Relaxed surfaces of Er4MgCo (F-43m)

Miller indices refer to the conventional cell with roughly a = 13.4 Å. A slab's termination, or an adsorbate's site, needn't be the most stable one. Unless it was free, the lattice is the bulk crystal's, which may come from another functional.

A (111) slab (8 Co, 32 Er and 8 Mg atoms), relaxed in r2SCAN with the first 20 atoms held:
48
Lattice="9.4482 0 0 -4.7241 8.1823 0 0 0 29.0224" pbc="T T F"
Er 0 3.424 11.725
Er -1.759 6.47 11.725
Er 1.759 6.47 11.725
Mg 1.49 0.86 13.537
Mg 7.958 0.86 13.537
Co 0 5.455 13.533
Mg 4.724 6.461 13.537
Er 4.724 0.675 13.668
Er 2.947 3.753 13.668
Er 6.501 3.753 13.668
Er 0 3.419 15.354
Er -1.763 6.473 15.354
Er 1.763 6.473 15.354
Mg 0 0 15.971
Er 2.965 1.712 16.567
Er 6.483 1.712 16.567
Er 4.724 4.758 16.567
Co -2.075 4.257 16.921
Co 2.075 4.257 16.921
Co 0 7.85 16.921
Er 1.75 1.01 7.779
Er 7.698 1.01 7.779
Er 4.724 6.162 7.779
Mg 4.724 2.727 8.105
Er -1.816 4.407 8.915
Er 1.816 4.407 8.915
Er 0 7.551 8.915
Co 0 2.368 9.263
Co -2.673 6.998 9.263
Co 2.673 6.998 9.263
Er 0 0 10.531
Er 2.962 1.71 10.748
Er 6.486 1.71 10.748
Er 4.724 4.762 10.748
Er 0 5.455 18.222
Er 0 2.049 18.531
Er -2.95 7.158 18.531
Er 2.95 7.158 18.531
Er 4.724 0.715 19.412
Er 2.981 3.734 19.412
Er 6.467 3.734 19.412
Co 4.724 2.727 21.08
Er 1.927 1.112 21.296
Er 7.521 1.112 21.296
Mg 0 3.738 21.318
Er 4.724 5.958 21.296
Mg -1.487 6.313 21.318
Mg 1.487 6.313 21.318

A (111) slab (8 Co, 32 Er and 8 Mg atoms), relaxed in r2SCAN with the first 17 atoms held:
48
Lattice="9.4482 0 0 -4.7241 8.1823 0 0 0 28.9" pbc="T T F"
Er 0 0 12.34
Er 2.947 1.701 12.587
Er 6.501 1.701 12.587
Er 4.724 4.779 12.587
Er 0 3.424 13.546
Er -1.759 6.47 13.546
Er 1.759 6.47 13.546
Mg 1.49 0.86 15.358
Mg 7.958 0.86 15.358
Co 0 5.455 15.354
Mg 4.724 6.461 15.358
Er 4.724 0.675 15.489
Er 2.947 3.753 15.489
Er 6.501 3.753 15.489
Er 0 3.419 17.175
Er -1.763 6.473 17.175
Er 1.763 6.473 17.175
Mg 4.724 0.996 7.535
Mg 3.225 3.593 7.535
Mg 6.223 3.593 7.535
Co 0 0 7.824
Er 0 3.258 7.951
Er -1.902 6.553 7.951
Er 1.902 6.553 7.951
Er 1.736 1.002 9.525
Er 7.712 1.002 9.525
Er 4.724 6.178 9.525
Mg 4.724 2.727 10.028
Er -1.769 4.434 10.648
Er 1.769 4.434 10.648
Er 0 7.497 10.648
Co 0 2.455 10.946
Co -2.598 6.955 10.946
Co 2.598 6.955 10.946
Mg 0 0 17.837
Er 2.981 1.721 18.397
Er 6.467 1.721 18.397
Er 4.724 4.74 18.397
Co -2.026 4.285 18.93
Co 2.026 4.285 18.93
Co 0 7.794 18.93
Er 0 5.455 20.145
Er 0 2.19 20.196
Er -2.828 7.087 20.196
Er 2.828 7.087 20.196
Er 4.724 0.663 21.147
Er 2.936 3.76 21.147
Er 6.512 3.76 21.147

A (100) slab (8 Co, 32 Er and 8 Mg atoms), relaxed in r2SCAN with the first 19 atoms held:
48
Lattice="9.4482 0 0 0 9.4482 0 0 0 27.8221" pbc="T T F"
Er 2.947 2.947 12.034
Er 6.501 2.947 12.034
Er 2.947 6.501 12.034
Er 6.501 6.501 12.034
Er 4.724 0 12.887
Er 0 1.763 13.281
Er 0 7.685 13.281
Co 2.075 0 13.501
Co 7.374 0 13.501
Mg 1.49 4.724 14.321
Mg 7.958 4.724 14.321
Er 4.724 4.724 14.547
Er 2.965 1.759 15.375
Er 6.483 1.759 15.375
Er 2.965 7.689 15.375
Er 6.483 7.689 15.375
Er 0 0 16.202
Mg 0 3.234 16.429
Mg 0 6.214 16.429
Mg 3.199 0 7.522
Mg 6.249 0 7.522
Er 0 0 8.216
Er 1.766 2.897 8.834
Er 7.682 2.897 8.834
Er 1.766 6.551 8.834
Er 7.682 6.551 8.834
Mg 4.724 1.52 9.675
Er 4.724 4.724 9.688
Mg 4.724 7.928 9.675
Co 0 1.96 10.336
Co 0 7.488 10.336
Er 1.853 0 10.798
Er 7.595 0 10.798
Er 0 4.724 11.172
Co 4.724 2.551 17.414
Er 3 4.724 17.351
Er 6.449 4.724 17.351
Co 4.724 6.897 17.414
Er 4.724 0 17.929
Er 1.9 1.886 18.719
Er 7.548 1.886 18.719
Er 1.9 7.562 18.719
Er 7.548 7.562 18.719
Er 0 4.724 19.546
Co 2.572 4.724 19.737
Co 6.877 4.724 19.737
Er 4.724 3.085 19.992
Er 4.724 6.364 19.992

A (110) slab (12 Co, 48 Er and 12 Mg atoms), relaxed in r2SCAN:
72
Lattice="9.4482 0 0 0 13.3617 0 0 0 31.1956" pbc="T T F"
Mg 0 9.056 7.674
Co 4.724 8.073 8.638
Er 2.031 6.808 9.136
Er 7.417 6.808 9.136
Er 2.971 9.986 9.235
Er 6.477 9.986 9.235
Er 0 12.057 9.29
Mg 3.249 4.355 10.785
Mg 6.199 4.355 10.785
Er 0 9.113 10.788
Er 1.809 1.209 10.932
Er 7.639 1.209 10.932
Er 0 4.197 11.042
Er 4.724 7.556 11.019
Co 2.071 11.874 10.965
Co 7.377 11.874 10.965
Er 4.724 12.507 11.001
Mg 4.724 2.267 12.293
Er 1.775 6.667 12.634
Er 7.673 6.667 12.634
Er 0 12.166 12.65
Co 0 1.662 12.749
Er 2.929 10.023 12.679
Er 6.519 10.023 12.679
Co 4.724 8.195 13.611
Er 1.799 3.318 13.829
Er 7.649 3.318 13.829
Er 4.724 5.437 13.836
Er 2.987 13.35 13.851
Er 6.461 13.35 13.851
Mg 0 8.957 14.104
Er 0 0.904 15.598
Er 4.724 2.567 15.598
Co 2.68 5.17 15.598
Co 6.768 5.17 15.598
Er 0 5.77 15.598
Er 2.926 7.885 15.598
Er 6.522 7.885 15.598
Er 4.724 10.755 15.598
Mg 1.474 11.102 15.598
Mg 7.975 11.102 15.598
Mg 0 8.957 17.092
Er 2.987 13.35 17.344
Er 6.461 13.35 17.344
Er 1.799 3.318 17.366
Er 7.649 3.318 17.366
Er 4.724 5.437 17.359
Co 4.724 8.195 17.584
Co 0 1.662 18.446
Er 2.929 10.023 18.516
Er 6.519 10.023 18.516
Er 0 12.166 18.546
Er 1.775 6.667 18.561
Er 7.673 6.667 18.561
Mg 4.724 2.267 18.903
Er 0 4.197 20.154
Er 4.724 7.556 20.177
Co 2.071 11.874 20.231
Co 7.377 11.874 20.231
Er 4.724 12.507 20.195
Er 1.809 1.209 20.263
Er 7.639 1.209 20.263
Mg 3.249 4.355 20.411
Mg 6.199 4.355 20.411
Er 0 9.113 20.408
Er 0 12.057 21.905
Er 2.971 9.986 21.961
Er 6.477 9.986 21.961
Er 2.031 6.808 22.059
Er 7.417 6.808 22.059
Co 4.724 8.073 22.558
Mg 0 9.056 23.522

A (311) slab (12 Co, 48 Er and 12 Mg atoms), relaxed in r2SCAN with the first 29 atoms held:
72
Lattice="9.4482 0 0 -4.7241 15.668 0 0 0 27.9208" pbc="T T F"
Co 2.649 6.496 11.671
Co 6.799 6.496 11.671
Mg 0 15.295 11.669
Er 4.724 8.185 12.223
Co 4.724 14.417 12.161
Er 1.759 4.107 12.615
Er 7.689 4.107 12.615
Mg 4.724 2.323 12.94
Er -1.777 13.002 13.116
Er 1.777 13.002 13.116
Er 1.763 0.532 13.245
Er 7.685 0.532 13.245
Co 0 2.502 13.93
Er 4.724 5.345 14.114
Er -1.759 7.288 14.115
Er 1.759 7.288 14.115
Mg 3.234 10.42 14.426
Mg 6.214 10.42 14.426
Er 0 10.323 14.631
Er 4.724 13.541 14.748
Er 0 15.304 15.144
Er 2.947 2.666 15.629
Er 6.501 2.666 15.629
Er 0 4.637 15.615
Mg 4.724 8.173 15.697
Co -2.649 15.042 15.699
Co 2.649 15.042 15.699
Co 0 7.295 16.19
Er 0 1.063 16.252
Mg 0 6.837 7.722
Co 4.724 5.549 8.539
Mg 0 9.554 8.776
Er -2.982 11.14 8.819
Er 2.982 11.14 8.819
Er 1.974 4.596 9.199
Er 7.474 4.596 9.199
Er 3.071 7.652 9.225
Er 6.377 7.652 9.225
Co 4.724 9.705 9.99
Er 0 12.4 10.241
Mg 3.221 1.842 10.295
Mg 6.227 1.842 10.295
Er -2.992 14.431 10.285
Er 2.992 14.431 10.285
Er 0 1.891 10.804
Er 4.724 5.007 10.883
Er 0 6.735 11.071
Er -1.757 9.751 11.593
Er 1.757 9.751 11.593
Er 4.724 11.767 11.672
Er -1.73 12.665 16.694
Er 1.73 12.665 16.694
Mg 4.724 10.872 17.023
Er 2.9 5.899 17.134
Er 6.548 5.899 17.134
Er -1.736 9.108 17.137
Er 1.736 9.108 17.137
Er 2.949 0.195 17.956
Er 6.499 0.195 17.956
Er 4.724 13.9 18.077
Co 0 11.095 18.359
Mg 1.465 3.218 18.527
Mg 7.983 3.218 18.527
Er 4.724 3.3 18.523
Er 0 6.496 18.709
Er 4.724 7.923 19.209
Co -2.168 8.244 19.388
Co 2.168 8.244 19.388
Er -2.749 10.94 19.557
Er 2.749 10.94 19.557
Er 0 13.184 19.595
Er 0 9.331 20.355
